Relaxed structures: SrPt2B

In SrPt2B, one B atom in 9 was replaced by N, P or Cl. All runs used one cell of 36 atoms, in which the atoms and the lattice relaxed.

N substituting for B in SrPt2B (P3212), 1 in 9, relaxed in r2SCAN:
36
Lattice="2.8148 4.8981 -7.5804 2.8148 -4.8981 -7.5804 -5.6167 0 -7.5755" pbc="T T T"
B 2.816 0.008 -18.92
Pt -1.226 -0.718 -17.724
Sr -1.377 2.484 -17.699
Pt 1.243 0.726 -17.648
B -1.383 -2.424 -16.422
Pt 0.022 -1.475 -15.155
Sr 2.819 -0.016 -15.159
Pt 0.011 1.4 -15.101
B 1.419 -2.443 -13.86
B -1.41 2.475 -13.892
Pt 4.395 0.726 -12.67
Pt -1.342 0.766 -12.704
Sr -1.416 -2.414 -12.614
Pt 1.238 -0.686 -12.648
Sr 1.43 2.466 -12.622
Pt -1.568 4.18 -12.589
N -2.804 -0.031 -11.367
B 2.822 0.008 -11.399
Sr 1.393 -2.432 -10.116
Pt 1.247 0.715 -10.125
Sr -1.405 2.4 -10.125
Pt 1.585 4.212 -10.089
Pt -1.358 -0.8 -9.982
Pt -4.266 0.766 -10.029
B 1.404 2.455 -8.878
B -1.414 -2.477 -8.765
Sr 2.829 0.011 -7.671
Pt 2.812 -3.498 -7.637
Pt 0.004 -1.36 -7.579
Pt 0.004 1.5 -7.579
Pt 2.801 3.423 -7.583
Sr -2.82 0.011 -7.487
B 1.422 -2.477 -6.393
Pt 1.367 -0.8 -5.176
Pt -1.238 0.715 -5.032
Sr 1.414 2.4 -5.032

N substituting for B in SrPt2B (P3212), 1 in 9, relaxed in PBEsol:
36
Lattice="2.7889 4.8574 -7.4887 2.7889 -4.8574 -7.4887 -5.5701 0 -7.4857" pbc="T T T"
Pt -1.205 -0.705 -17.506
Sr -1.367 2.454 -17.478
Pt 1.218 0.714 -17.446
B -1.381 -2.416 -16.227
Pt 0.016 -1.442 -14.976
Sr 2.791 -0.013 -14.976
Pt 0.015 1.372 -14.925
B 1.402 -2.424 -13.686
B -1.396 2.442 -13.723
Sr -1.409 -2.404 -12.471
Pt 1.192 -0.664 -12.498
Pt -1.305 0.733 -12.529
Pt 4.365 0.714 -12.507
Sr 1.413 2.441 -12.461
Pt -1.571 4.153 -12.444
B 2.783 0.007 -11.251
B 0.011 -4.85 -11.213
N -2.783 -0.022 -11.231
Sr 1.381 -2.417 -10.004
Pt 1.19 0.685 -9.993
Sr -1.399 2.394 -10
Pt 1.602 4.194 -9.966
Pt -1.317 -0.762 -9.895
Pt -4.26 0.733 -9.932
B 1.392 2.434 -8.778
B -1.398 -2.444 -8.672
Sr 2.8 0.008 -7.57
Pt 2.779 -3.485 -7.539
Pt 0.003 -1.337 -7.488
Pt 0.003 1.467 -7.488
Pt 2.778 3.416 -7.488
Sr -2.795 0.008 -7.405
B 1.403 -2.444 -6.303
Pt 1.322 -0.762 -5.08
Pt -1.185 0.685 -4.982
Sr 1.404 2.394 -4.975

N substituting for B in SrPt2B (P3212), 1 in 9, relaxed in HSE06:
36
Lattice="2.8069 4.8894 -7.5703 2.8069 -4.8894 -7.5703 -5.6041 0 -7.5666" pbc="T T T"
B 2.807 0.007 -18.893
Pt -1.227 -0.716 -17.706
Sr -1.381 2.477 -17.678
Pt 1.236 0.728 -17.619
B -1.379 -2.422 -16.41
Pt 0.021 -1.48 -15.141
Sr 2.81 -0.01 -15.139
Pt 0.006 1.395 -15.08
B -1.411 2.467 -13.865
B 1.414 -2.438 -13.847
Pt 4.384 0.728 -12.659
Pt -1.354 0.764 -12.685
Sr -1.41 -2.412 -12.597
Pt 1.235 -0.683 -12.636
Sr 1.425 2.461 -12.606
Pt -1.564 4.173 -12.569
N -2.799 -0.034 -11.352
B 2.813 0.007 -11.386
Sr 1.388 -2.428 -10.102
Pt 1.245 0.712 -10.111
Sr -1.397 2.4 -10.114
Pt 1.579 4.207 -10.072
Pt -1.367 -0.799 -9.968
Pt -4.244 0.764 -10.02
B 1.4 2.452 -8.861
B -1.415 -2.468 -8.758
Sr 2.823 0.007 -7.663
Pt 2.807 -3.494 -7.628
Pt 0.003 -1.352 -7.569
Pt 0.003 1.502 -7.569
Pt 2.792 3.41 -7.568
Sr -2.817 0.007 -7.475
B 1.421 -2.468 -6.38
Pt 1.374 -0.799 -5.17
Pt -1.238 0.712 -5.027
Sr 1.404 2.4 -5.025

P substituting for B in SrPt2B (P3212), 1 in 9, relaxed in r2SCAN:
36
Lattice="2.8491 4.9092 -7.5886 2.8491 -4.9092 -7.5886 -5.7077 0 -7.5922" pbc="T T T"
Pt -1.287 -0.724 -17.699
Pt 1.241 0.712 -17.72
Sr -1.455 2.44 -17.705
B -1.433 -2.409 -16.358
Sr 2.846 -0.003 -15.178
Pt 0.017 1.427 -15.209
Pt 0 -1.441 -15.147
B -1.432 2.5 -14.003
B 1.427 -2.453 -13.909
Pt -1.192 0.809 -12.774
Sr -1.41 -2.469 -12.655
Pt -1.578 4.185 -12.662
Pt 1.278 -0.716 -12.645
Pt 4.45 0.712 -12.637
Sr 1.412 2.446 -12.642
P -2.857 0.01 -11.386
B 2.85 -0.005 -11.379
B -0.008 4.905 -11.389
Sr 1.431 -2.464 -10.126
Pt 1.276 0.716 -10.11
Sr -1.418 2.477 -10.108
Pt 1.565 4.193 -10.123
Pt -1.17 -0.795 -10.019
Pt -4.522 0.809 -9.997
B 1.415 2.456 -8.859
B -1.419 -2.5 -8.827
Pt 2.826 -3.482 -7.559
Pt -0.003 -1.45 -7.59
Sr -2.84 0.003 -7.588
Sr 2.834 0.003 -7.591
Pt -0.003 1.468 -7.59
Pt 2.842 3.468 -7.621
B 1.412 -2.5 -6.353
Pt 1.163 -0.795 -5.16
Pt -1.283 0.716 -5.07
Sr 1.412 2.477 -5.072

P substituting for B in SrPt2B (P3212), 1 in 9, relaxed in PBEsol:
36
Lattice="2.8319 4.8637 -7.5023 2.8319 -4.8637 -7.5023 -5.6707 0 -7.5049" pbc="T T T"
Pt -1.256 -0.711 -17.492
Pt 1.214 0.696 -17.524
Sr -1.448 2.416 -17.499
B -1.429 -2.394 -16.174
Pt 0 -1.405 -14.981
Sr 2.83 -0.001 -15.006
Pt 0.02 1.404 -15.041
B 1.418 -2.431 -13.759
B -1.414 2.47 -13.84
Pt -1.15 0.78 -12.609
Sr -1.396 -2.448 -12.514
Pt 1.255 -0.704 -12.501
Pt 4.445 0.696 -12.487
Sr 1.404 2.424 -12.5
Pt -1.587 4.153 -12.522
P -2.838 0.01 -11.256
B -0.01 4.859 -11.259
B 2.837 -0.005 -11.25
Sr 1.424 -2.44 -10.008
Pt 1.26 0.703 -9.993
Sr -1.404 2.455 -9.99
Pt 1.572 4.16 -10.007
Pt -1.128 -0.763 -9.931
Pt -4.525 0.78 -9.902
B -1.403 -2.469 -8.738
B 1.409 2.433 -8.75
Pt 2.807 -3.46 -7.467
Pt -0.002 -1.424 -7.503
Sr -2.824 0 -7.514
Sr 2.819 0 -7.493
Pt -0.002 1.42 -7.503
Pt 2.827 3.459 -7.528
B 1.399 -2.469 -6.268
Pt 1.124 -0.763 -5.076
Pt -1.264 0.703 -5.013
Sr 1.4 2.455 -5.017

P substituting for B in SrPt2B (P3212), 1 in 9, relaxed in HSE06:
36
Lattice="2.8436 4.8974 -7.5839 2.8436 -4.8974 -7.5839 -5.6995 0 -7.5886" pbc="T T T"
Pt -1.293 -0.721 -17.689
Pt 1.236 0.71 -17.711
Sr -1.455 2.438 -17.695
B -1.429 -2.405 -16.346
Sr 2.839 -0.001 -15.169
Pt 0.02 1.42 -15.205
Pt -0.001 -1.441 -15.139
B -1.436 2.492 -13.997
B 1.423 -2.446 -13.904
Pt -1.196 0.82 -12.769
Pt -1.571 4.177 -12.655
Sr -1.409 -2.46 -12.649
Pt 1.277 -0.714 -12.636
Pt 4.443 0.71 -12.628
Sr 1.409 2.438 -12.636
P -2.854 0.013 -11.38
B 2.843 -0.006 -11.371
B -0.008 4.891 -11.384
Sr 1.427 -2.459 -10.119
Pt 1.276 0.713 -10.102
Sr -1.418 2.469 -10.102
Pt 1.559 4.184 -10.118
Pt -1.173 -0.802 -10.014
Pt -4.512 0.82 -9.991
B 1.412 2.451 -8.851
B -1.42 -2.491 -8.825
Pt -0.004 -1.444 -7.585
Sr -2.837 0 -7.586
Sr 2.829 0 -7.585
Pt -0.004 1.468 -7.585
Pt 2.836 3.456 -7.616
Pt 2.815 -3.477 -7.55
B 1.412 -2.491 -6.346
Pt 1.165 -0.802 -5.157
Pt -1.284 0.713 -5.069
Sr 1.41 2.469 -5.069

Cl substituting for B in SrPt2B (P3212), 1 in 9, relaxed in r2SCAN (doubtful: the result may have an error that comes from the set-up or the analysis):
36
Lattice="2.9111 5.0353 -7.7418 2.9168 -4.7255 -7.5377 -5.8399 0.1598 -7.6443" pbc="T T T"
Pt 1.255 1.089 -17.901
Sr -1.542 2.846 -17.917
Pt -1.326 -0.398 -17.763
B -1.529 -2.088 -16.446
Pt -0.008 1.75 -15.546
Pt -0.076 -1.131 -15.221
Sr 2.889 0.318 -15.246
Pt -2.965 -3.024 -15.07
B -1.503 2.822 -14.317
B 1.4 -2.183 -14.053
Pt -1.081 1.073 -13.282
Pt -1.617 4.406 -12.89
Sr 1.358 2.656 -12.83
Pt 1.424 -0.525 -12.724
Pt 4.628 0.918 -12.693
Sr -1.369 -2.166 -12.612
B -0.047 5.103 -11.607
B 3.005 0.194 -11.481
Cl -2.324 0.261 -11.42
Sr -1.438 2.722 -10.269
Pt 1.462 4.323 -10.31
Pt 1.454 0.99 -10.243
Sr 1.466 -2.243 -10.131
Pt -0.894 -0.523 -9.674
B 1.384 2.668 -8.95
B -1.397 -2.314 -8.805
Pt -0.06 1.612 -7.768
Sr -3.015 0.208 -7.725
Pt 2.841 3.644 -7.739
Sr 2.761 0.116 -7.634
Pt 0.057 -1.387 -7.425
B 1.459 -2.342 -6.088
Pt -1.468 0.859 -5.189
Sr 1.446 2.445 -5.139
Pt 0.848 -0.625 -4.979
Pt 0.87 0.782 -2.427

Cl substituting for B in SrPt2B (P3212), 1 in 9, relaxed in PBEsol (doubtful: the result may have an error that comes from the set-up or the analysis):
36
Lattice="2.8884 4.9724 -7.6354 2.8915 -4.7001 -7.4569 -5.7752 0.1389 -7.5443" pbc="T T T"
Pt 1.226 1.016 -17.682
Sr -1.517 2.771 -17.673
Pt -1.274 -0.412 -17.546
B -1.501 -2.098 -16.241
Pt 0.011 1.681 -15.33
Sr 2.866 0.274 -15.058
Pt -0.058 -1.134 -15.033
Pt -2.921 -3.065 -14.898
B -1.456 2.756 -14.128
B 1.399 -2.197 -13.872
Pt -1.039 1.021 -13.049
Sr 1.378 2.611 -12.66
Pt -1.604 4.341 -12.72
Pt 1.372 -0.531 -12.563
Sr -1.355 -2.174 -12.459
Pt 4.604 0.878 -12.535
B -0.036 5.027 -11.44
Cl -2.409 0.231 -11.294
B 2.969 0.172 -11.339
Pt 1.481 4.269 -10.16
Pt 1.418 0.943 -10.102
Sr -1.412 2.648 -10.137
Sr 1.459 -2.243 -10.006
Pt -0.907 -0.536 -9.632
B 1.375 2.613 -8.811
B -1.364 -2.322 -8.71
Sr -2.96 0.182 -7.628
Pt -0.056 1.533 -7.647
Pt 2.828 3.624 -7.635
Sr 2.767 0.104 -7.526
Pt 0.056 -1.357 -7.363
B 1.441 -2.334 -6.05
Pt -1.419 0.819 -5.109
Sr 1.428 2.436 -5.08
Pt 0.883 -0.615 -4.928
Pt 0.888 0.77 -2.41

Cl substituting for B in SrPt2B (P3212), 1 in 9, relaxed in HSE06 (doubtful: the result may have an error that comes from the set-up or the analysis):
36
Lattice="2.9058 5.0158 -7.7329 2.9152 -4.7288 -7.5417 -5.8217 0.1518 -7.6375" pbc="T T T"
Pt 1.265 1.058 -17.882
Sr -1.53 2.815 -17.902
Pt -1.313 -0.419 -17.754
B -1.518 -2.095 -16.427
Pt -0.004 1.722 -15.524
Pt -0.062 -1.152 -15.214
Sr 2.889 0.288 -15.246
Pt -2.947 -3.04 -15.064
B -1.496 2.807 -14.304
B 1.402 -2.205 -14.045
Pt -1.082 1.076 -13.249
Pt -1.601 4.392 -12.88
Sr 1.369 2.635 -12.828
Pt 1.428 -0.546 -12.72
Pt 4.609 0.901 -12.692
Sr -1.358 -2.181 -12.609
B -0.038 5.073 -11.592
B 2.995 0.179 -11.471
Cl -2.321 0.247 -11.416
Sr -1.429 2.703 -10.26
Pt 1.473 4.3 -10.306
Pt 1.448 0.973 -10.238
Sr 1.466 -2.253 -10.121
Pt -0.913 -0.558 -9.691
B 1.382 2.646 -8.947
B -1.398 -2.328 -8.798
Pt -0.053 1.596 -7.754
Sr -2.997 0.203 -7.72
Pt 2.839 3.625 -7.738
Sr 2.768 0.113 -7.63
Pt 0.058 -1.376 -7.436
B 1.465 -2.352 -6.105
Pt -1.454 0.85 -5.175
Sr 1.439 2.443 -5.135
Pt 0.864 -0.649 -4.997
Pt 0.876 0.797 -2.422
